Relaxed structures: TiAl3

The amount of Pt in TiAl3 was varied, by putting it in place of one Al atom (site 4 of 5) in cells of 32 and 16 atoms. In each cell the atoms and the lattice relaxed.

Pt substituting for Al (site 4 of 5) in TiAl3 (I4/mmm), 4.17% Pt, relaxed in r2SCAN:
32
Lattice="-3.8655 3.8655 0 -3.8657 -3.8657 0 1.9328 1.9328 16.6832" pbc="T T T"
Ti -3.866 0 1.903
Ti 0 0 1.905
Al -1.933 -1.933 2.073
Al -1.933 1.933 2.05
Al -3.869 -1.933 4.104
Al -5.799 -0.004 4.104
Al -1.932 0.004 4.104
Al -3.862 1.933 4.104
Ti -1.933 -1.933 6.207
Al -3.866 0 6.246
Al 0 0 6.248
Ti -1.933 1.933 6.215
Al -1.933 0 8.344
Al -3.866 1.932 8.344
Al 0 1.933 8.344
Al -1.932 3.866 8.344
Ti -3.866 0 10.45
Al -1.933 -1.933 10.491
Ti 0 0 10.476
Al -1.933 1.933 10.491
Al -1.924 0 12.608
Al -3.865 1.941 12.608
Al 0 1.924 12.608
Al -1.941 3.865 12.608
Al -3.866 0 14.595
Ti -1.933 -1.933 14.719
Pt 0 0 14.723
Ti -1.933 1.933 14.719
Al -1.921 0 16.64
Al -3.866 1.944 16.64
Al 0 1.921 16.64
Al -1.944 3.866 16.64

Pt substituting for Al (site 4 of 5) in TiAl3 (I4/mmm), 4.17% Pt, relaxed in PBEsol:
32
Lattice="-3.8575 3.8575 0 -3.8577 -3.8577 0 1.9289 1.9289 16.65" pbc="T T T"
Ti -3.858 0 1.895
Ti 0 0 1.897
Al -1.929 1.929 2.04
Al -1.929 -1.929 2.061
Al -3.861 -1.929 4.096
Al -5.787 -0.004 4.096
Al -1.928 0.004 4.096
Al -3.854 1.929 4.096
Ti -1.929 -1.929 6.195
Al -3.858 0 6.234
Al 0 0 6.236
Ti -1.929 1.929 6.203
Al -1.93 0 8.331
Al -3.857 1.928 8.331
Al 0 1.93 8.331
Al -1.928 3.857 8.331
Ti -3.858 0 10.431
Al -1.929 -1.929 10.474
Ti 0 0 10.459
Al -1.929 1.929 10.474
Al -1.919 0 12.589
Al -3.857 1.939 12.589
Al 0 1.919 12.589
Al -1.939 3.857 12.589
Al -3.858 0 14.569
Ti -1.929 -1.929 14.69
Pt 0 0 14.684
Ti -1.929 1.929 14.69
Al -1.915 0 16.601
Al -3.858 1.942 16.601
Al 0 1.915 16.601
Al -1.942 3.858 16.601

Pt substituting for Al (site 4 of 5) in TiAl3 (I4/mmm), 4.17% Pt, relaxed in HSE06:
32
Lattice="-3.8617 3.8617 0 -3.8618 -3.8618 0 1.9309 1.9309 16.7203" pbc="T T T"
Ti -3.862 0 1.896
Ti 0 0 1.899
Al -1.931 1.931 2.047
Al -1.931 -1.931 2.076
Al -3.866 -1.932 4.108
Al -5.794 -0.005 4.108
Al -1.93 0.004 4.108
Al -3.857 1.932 4.108
Ti -1.931 -1.931 6.215
Ti -1.931 1.931 6.224
Al -3.862 0 6.256
Al 0 0 6.257
Al -1.931 0 8.357
Al -3.862 1.931 8.357
Al 0 1.931 8.357
Al -1.931 3.862 8.357
Al -1.931 -1.931 10.514
Ti -3.862 0 10.475
Ti 0 0 10.502
Al -1.931 1.931 10.514
Al -1.922 0 12.647
Al -3.862 1.94 12.647
Al 0 1.922 12.647
Al -1.94 3.862 12.647
Al -3.862 0 14.638
Ti -1.931 -1.931 14.763
Pt 0 0 14.758
Ti -1.931 1.931 14.763
Al -1.916 0 16.679
Al -3.862 1.946 16.679
Al 0 1.916 16.679
Al -1.946 3.862 16.679

Pt substituting for Al (site 4 of 5) in TiAl3 (I4/mmm), 8.33% Pt, relaxed in r2SCAN:
16
Lattice="0 -3.8756 0 -3.8756 0 0 1.9378 -1.9378 -16.5596" pbc="T T T"
Ti -1.938 -1.938 -14.706
Al 0 -3.876 -14.512
Al -1.938 -3.876 -12.495
Al 0 -1.938 -12.495
Ti 0 -3.876 -10.405
Al -1.938 -1.938 -10.355
Al -1.938 -3.876 -8.275
Al 0 -1.938 -8.275
Ti -1.938 -1.938 -6.17
Al 0 -3.876 -6.112
Al -1.938 -3.876 -4.013
Al 0 -1.938 -4.013
Ti 0 -3.876 -1.969
Pt -1.938 -1.938 -1.974
Al -1.938 -3.876 -0.075
Al 0 -1.938 -0.075

Pt substituting for Al (site 4 of 5) in TiAl3 (I4/mmm), 8.33% Pt, relaxed in PBEsol:
16
Lattice="0 -3.8686 0 -3.8686 0 0 1.9343 -1.9343 -16.5118" pbc="T T T"
Ti -1.934 -1.934 -14.671
Al 0 -3.869 -14.481
Al -1.934 -3.869 -12.459
Al 0 -1.934 -12.459
Ti 0 -3.869 -10.373
Al -1.934 -1.934 -10.326
Al -1.934 -3.869 -8.245
Al 0 -1.934 -8.245
Al 0 -3.869 -6.088
Ti -1.934 -1.934 -6.144
Al -1.934 -3.869 -3.989
Al 0 -1.934 -3.989
Ti 0 -3.869 -1.962
Pt -1.934 -1.934 -1.98
Al -1.934 -3.869 -0.085
Al 0 -1.934 -0.085

Pt substituting for Al (site 4 of 5) in TiAl3 (I4/mmm), 8.33% Pt, relaxed in HSE06:
16
Lattice="0 -3.8719 0 -3.8719 0 0 1.9359 -1.9359 -16.5925" pbc="T T T"
Ti -1.936 -1.936 -14.749
Al 0 -3.872 -14.547
Al -1.936 -3.872 -12.524
Al 0 -1.936 -12.524
Ti 0 -3.872 -10.431
Al -1.936 -1.936 -10.381
Al -1.936 -3.872 -8.3
Al 0 -1.936 -8.3
Ti -1.936 -1.936 -6.185
Al 0 -3.872 -6.122
Al -1.936 -3.872 -4
Al 0 -1.936 -4
Ti 0 -3.872 -1.962
Pt -1.936 -1.936 -1.972
Al -1.936 -3.872 -0.077
Al 0 -1.936 -0.077
